Relaxed structures: F-43m GaAs(111)B on P4/nmm LaOF(101)

4 cells of GaAs(111)B on 2 of LaOF(101), with [1-10] along [010]; the film is strained by +2.3% and +1.6% in the plane and −0.7% along its normal. The learned potential PET-MAD placed the film on the substrate, for up to three pairs of terminations. DFT then relaxed up to 6 Å on each side of the interface, with the rest of the substrate held and the rest of the film rigid, and the same atoms of each slab alone.

The interface (28 As, 24 F, 28 Ga, 24 La and 24 O atoms), relaxed in r2SCAN+rVV10:
128
Lattice="-8.1174 0 0 -4.0587 -7.0767 0 0 0 53.76" pbc="T T F"
O -10.146 -5.754 6.531
O -6.087 -5.754 6.531
F -8.113 -2.167 6.547
F -4.054 -2.167 6.547
La -8.114 -6.723 7.213
La -4.055 -6.723 7.213
La -10.148 -3.556 7.42
La -6.089 -3.556 7.42
O -8.116 -4.578 8.171
O -4.058 -4.578 8.171
F -6.087 -1.022 8.202
F -2.028 -1.022 8.202
F -8.115 -6.931 9.774
F -4.056 -6.931 9.774
O -6.088 -3.411 9.789
O -2.029 -3.411 9.789
La -8.117 -4.425 10.524
La -4.059 -4.425 10.524
La -6.092 -1.215 10.743
La -2.033 -1.215 10.743
F -10.147 -5.773 11.471
F -6.088 -5.773 11.471
O -8.117 -2.234 11.471
O -4.059 -2.234 11.471
F -8.117 -4.609 13.133
F -4.059 -4.609 13.133
O -6.088 -1.071 13.133
O -2.029 -1.071 13.133
La -8.117 -2.098 13.853
La -4.059 -2.098 13.853
La -10.147 -5.956 14.076
La -6.088 -5.956 14.076
O -8.117 -6.983 14.796
O -4.059 -6.983 14.796
F -6.088 -3.445 14.796
F -2.029 -3.445 14.796
O -10.147 -5.819 16.458
O -6.088 -5.819 16.458
F -8.117 -2.281 16.458
F -4.059 -2.281 16.458
La -8.117 -6.847 17.178
La -4.059 -6.847 17.178
La -10.147 -3.628 17.401
La -6.088 -3.628 17.401
O -8.117 -4.656 18.12
O -4.059 -4.656 18.12
F -6.088 -1.117 18.12
F -2.029 -1.117 18.12
F -8.117 -7.03 19.783
F -4.059 -7.03 19.783
O -6.088 -3.492 19.783
O -2.029 -3.492 19.783
La -8.118 -4.523 20.48
La -4.059 -4.516 20.519
La -6.081 -1.302 20.743
La -2.038 -1.302 20.743
F -10.125 -5.87 21.463
F -6.111 -5.869 21.463
O -8.118 -2.336 21.458
O -4.059 -2.326 21.49
F -8.12 -4.707 23.021
F -4.059 -4.768 23.053
O -6.12 -1.135 23.112
O -2.002 -1.135 23.112
La -8.119 -2.255 23.797
La -4.06 -2.173 23.902
La -10.073 -6.022 24
La -6.168 -6.021 23.998
F -10.126 -3.595 24.545
F -6.112 -3.594 24.541
O -8.12 -6.997 24.612
O -4.063 -7.035 24.724
Ga -8.133 -0.034 26.534
As -4.041 -2.376 27.441
As -10.258 -5.984 27.644
As -5.975 -5.969 27.665
As -8.105 -2.248 27.659
Ga -8.12 -4.735 28.198
Ga -4.046 -4.585 28.546
Ga -5.947 -1.263 28.544
Ga -2.14 -1.26 28.552
As -8.094 -4.711 30.763
As -4.033 -4.701 30.966
As -6.052 -1.178 30.964
As -2.016 -1.179 30.971
Ga -12.149 -7.064 31.699
Ga -8.09 -7.064 31.699
Ga -10.119 -3.526 31.699
Ga -6.061 -3.526 31.699
As -12.148 -7.067 34.148
As -8.09 -7.067 34.148
As -10.119 -3.529 34.148
As -6.06 -3.529 34.148
Ga -10.119 -5.885 34.937
Ga -6.061 -5.885 34.937
Ga -8.09 -2.346 34.937
Ga -4.031 -2.346 34.937
As -10.119 -5.888 37.386
As -6.06 -5.888 37.386
As -8.09 -2.349 37.386
As -4.031 -2.349 37.386
Ga -8.09 -4.705 38.175
Ga -4.031 -4.705 38.175
Ga -6.061 -1.167 38.175
Ga -2.002 -1.167 38.175
As -8.09 -4.708 40.625
As -4.031 -4.708 40.625
As -6.06 -1.17 40.625
As -2.002 -1.17 40.625
Ga -12.149 -7.064 41.413
Ga -8.09 -7.064 41.413
Ga -10.119 -3.526 41.413
Ga -6.061 -3.526 41.413
As -12.149 -7.06 43.856
As -8.09 -7.056 43.857
As -10.115 -3.524 43.857
As -6.064 -3.525 43.858
Ga -4.031 -2.337 44.623
Ga -10.116 -5.874 44.686
Ga -6.065 -5.875 44.689
Ga -8.091 -2.342 44.689
As -4.037 -2.34 47.118
As -9.896 -5.751 47.172
As -6.297 -5.75 47.175
As -8.096 -2.592 47.178
Ga -4.039 -4.881 47.25
Ga -6.221 -1.066 47.25
Ga -1.851 -1.064 47.25

The strained slab of F-43m GaAs(111)B alone (28 As and 28 Ga atoms), relaxed in r2SCAN+rVV10:
56
Lattice="-8.1174 0 0 -4.0587 -7.0767 0 0 0 34.56" pbc="T T F"
Ga -0.017 -0.018 6.879
As -4.051 -2.361 7.826
As -10.275 -5.979 8.114
As -5.975 -5.963 8.116
As -8.111 -2.236 8.11
Ga -8.125 -4.724 8.553
Ga -4.059 -4.55 8.943
Ga -5.939 -1.269 8.945
Ga -2.164 -1.262 8.95
As -8.119 -4.715 11.155
As -4.056 -4.709 11.371
As -6.081 -1.178 11.372
As -2.03 -1.178 11.378
Ga -8.113 -7.067 12.101
Ga -4.054 -7.067 12.101
Ga -6.084 -3.529 12.101
Ga -2.025 -3.529 12.101
As -12.171 -7.07 14.551
As -8.113 -7.07 14.551
As -10.142 -3.532 14.551
As -6.083 -3.532 14.551
Ga -10.142 -5.887 15.339
Ga -6.084 -5.887 15.339
Ga -8.113 -2.349 15.339
Ga -4.054 -2.349 15.339
As -10.142 -5.891 17.789
As -6.083 -5.891 17.789
As -8.113 -2.352 17.789
As -4.054 -2.352 17.789
Ga -8.113 -4.708 18.577
Ga -4.054 -4.708 18.577
Ga -6.084 -1.17 18.577
Ga -2.025 -1.17 18.577
As -8.113 -4.711 21.027
As -4.054 -4.711 21.027
As -6.083 -1.173 21.027
As -2.025 -1.173 21.027
Ga -8.113 -7.067 21.815
Ga -4.054 -7.067 21.815
Ga -6.084 -3.529 21.815
Ga -2.025 -3.529 21.815
As -8.113 -7.059 24.259
As -4.054 -7.062 24.258
As -10.138 -3.527 24.259
As -6.087 -3.527 24.26
Ga -4.054 -2.34 25.025
Ga -10.139 -5.877 25.088
Ga -6.088 -5.878 25.091
Ga -8.114 -2.344 25.091
As -4.06 -2.342 27.52
As -9.919 -5.753 27.575
As -6.32 -5.753 27.577
As -8.119 -2.594 27.58
Ga -4.062 -4.884 27.652
Ga -6.244 -1.068 27.652
Ga -1.874 -1.067 27.652

The interface (28 As, 24 F, 28 Ga, 24 La and 24 O atoms), relaxed in r2SCAN+rVV10:
128
Lattice="-8.1174 0 0 -4.0587 -7.0767 0 0 0 56" pbc="T T F"
O -10.146 -5.754 6.517
O -6.087 -5.754 6.517
F -8.113 -2.167 6.533
F -4.054 -2.167 6.533
La -8.114 -6.723 7.199
La -4.055 -6.723 7.199
La -10.148 -3.556 7.407
La -6.089 -3.556 7.407
O -8.116 -4.578 8.157
O -4.058 -4.578 8.157
F -6.087 -1.022 8.189
F -2.028 -1.022 8.189
F -8.115 -6.931 9.761
F -4.056 -6.931 9.761
O -6.088 -3.411 9.775
O -2.029 -3.411 9.775
La -8.117 -4.425 10.511
La -4.059 -4.425 10.511
La -6.092 -1.215 10.729
La -2.033 -1.215 10.729
F -10.147 -5.773 11.457
F -6.088 -5.773 11.457
O -8.117 -2.234 11.457
O -4.059 -2.234 11.457
F -8.117 -4.609 13.12
F -4.059 -4.609 13.12
O -6.088 -1.071 13.12
O -2.029 -1.071 13.12
La -8.117 -2.098 13.839
La -4.059 -2.098 13.839
La -10.147 -5.956 14.063
La -6.088 -5.956 14.063
O -8.117 -6.983 14.782
O -4.059 -6.983 14.782
F -6.088 -3.445 14.782
F -2.029 -3.445 14.782
O -10.147 -5.819 16.445
O -6.088 -5.819 16.445
F -8.117 -2.281 16.445
F -4.059 -2.281 16.445
La -8.117 -6.847 17.164
La -4.059 -6.847 17.164
La -10.147 -3.628 17.387
La -6.088 -3.628 17.387
O -8.117 -4.656 18.107
O -4.059 -4.656 18.107
F -6.088 -1.117 18.107
F -2.029 -1.117 18.107
F -8.117 -7.03 19.769
F -4.059 -7.03 19.769
O -6.088 -3.492 19.769
O -2.029 -3.492 19.769
La -8.117 -4.519 20.5
La -4.059 -4.52 20.497
La -6.091 -1.3 20.709
La -2.026 -1.3 20.709
O -8.118 -2.322 21.445
O -4.059 -2.319 21.448
F -10.145 -5.872 21.457
F -6.09 -5.872 21.457
F -4.06 -4.712 23.041
F -8.117 -4.708 23.061
O -6.09 -1.154 23.08
O -2.029 -1.154 23.08
La -8.119 -2.176 23.828
La -4.059 -2.182 23.806
La -10.149 -6.076 24.019
La -6.087 -6.076 24.02
O -8.118 -7.059 24.725
O -4.06 -7.044 24.709
F -6.066 -3.569 24.703
F -2.054 -3.568 24.693
As -8.114 -2.403 27.33
As -10.06 -5.822 27.367
As -6.144 -5.833 27.369
Ga -6.535 -0.881 28.349
Ga -4.045 -5.219 28.375
Ga -8.099 -4.673 28.391
Ga -1.556 -0.881 28.359
As -6.04 -1.155 30.74
As -2.046 -1.157 30.748
As -8.098 -4.672 30.814
As -4.041 -4.635 30.755
Ga -8.101 -7.01 31.546
Ga -4.041 -7.029 31.527
Ga -10.112 -3.499 31.55
Ga -6.083 -3.495 31.551
As -8.089 -7.019 33.998
As -4.031 -7.019 33.998
As -6.06 -3.481 33.998
As -2.001 -3.481 33.998
Ga -10.119 -5.837 34.786
Ga -6.06 -5.837 34.786
Ga -8.09 -2.298 34.786
Ga -4.031 -2.298 34.786
As -10.119 -5.84 37.236
As -6.06 -5.84 37.236
As -8.089 -2.301 37.236
As -4.031 -2.301 37.236
Ga -8.09 -4.657 38.024
Ga -4.031 -4.657 38.024
Ga -6.06 -1.119 38.024
Ga -2.002 -1.119 38.024
As -8.089 -4.66 40.474
As -4.031 -4.66 40.474
As -6.06 -1.122 40.474
As -2.001 -1.122 40.474
Ga -8.09 -7.016 41.262
Ga -4.031 -7.016 41.262
Ga -6.06 -3.478 41.262
Ga -2.002 -3.478 41.262
As -8.089 -7.019 43.712
As -4.031 -7.019 43.712
As -6.06 -3.481 43.712
As -2.001 -3.481 43.712
Ga -10.12 -5.85 44.413
Ga -8.076 -2.29 44.415
Ga -4.044 -2.289 44.413
Ga -6.061 -5.837 44.754
As -10.121 -5.828 46.844
As -8.097 -2.299 46.847
As -4.026 -2.298 46.846
Ga -6.064 -1.113 47.062
As -6.063 -5.834 47.442
Ga -8.317 -4.521 47.934
Ga -3.809 -4.522 47.928
Ga -2.003 -1.378 47.939
As -2.002 -3.478 49.467

The strained slab of F-43m GaAs(111)B alone (28 As and 28 Ga atoms), relaxed in r2SCAN+rVV10:
56
Lattice="-8.1174 0 0 -4.0587 -7.0767 0 0 0 35.84" pbc="T T F"
As -10.078 -5.839 6.866
As -6.146 -5.85 6.871
As -8.121 -2.398 6.873
Ga -4.055 -5.249 7.921
Ga -8.111 -4.688 7.92
Ga -6.559 -0.875 7.922
Ga -1.551 -0.875 7.93
As -4.05 -4.65 10.302
As -6.046 -1.166 10.304
As -2.059 -1.169 10.311
As -8.108 -4.685 10.351
Ga -8.11 -7.016 11.103
Ga -4.051 -7.042 11.081
Ga -10.12 -3.515 11.101
Ga -6.096 -3.512 11.102
As -8.105 -7.035 13.552
As -4.046 -7.035 13.552
As -6.075 -3.496 13.552
As -2.017 -3.496 13.552
Ga -10.134 -5.852 14.34
Ga -6.076 -5.852 14.34
Ga -8.105 -2.314 14.34
Ga -4.046 -2.314 14.34
As -10.134 -5.855 16.79
As -6.075 -5.855 16.79
As -8.105 -2.317 16.79
As -4.046 -2.317 16.79
Ga -8.105 -4.673 17.578
Ga -4.046 -4.673 17.578
Ga -6.076 -1.134 17.578
Ga -2.017 -1.134 17.578
As -8.105 -4.676 20.028
As -4.046 -4.676 20.028
As -6.075 -1.137 20.028
As -2.017 -1.137 20.028
Ga -8.105 -7.031 20.816
Ga -4.046 -7.031 20.816
Ga -6.076 -3.493 20.816
Ga -2.017 -3.493 20.816
As -8.105 -7.035 23.266
As -4.046 -7.035 23.266
As -6.075 -3.496 23.266
As -2.017 -3.496 23.266
Ga -10.135 -5.865 23.967
Ga -8.092 -2.305 23.969
Ga -4.059 -2.304 23.967
Ga -6.076 -5.852 24.308
As -10.136 -5.844 26.398
As -8.112 -2.314 26.401
As -4.041 -2.313 26.4
Ga -6.079 -1.128 26.616
As -6.078 -5.85 26.996
Ga -8.332 -4.537 27.488
Ga -3.825 -4.537 27.482
Ga -2.018 -1.394 27.493
As -2.018 -3.494 29.021
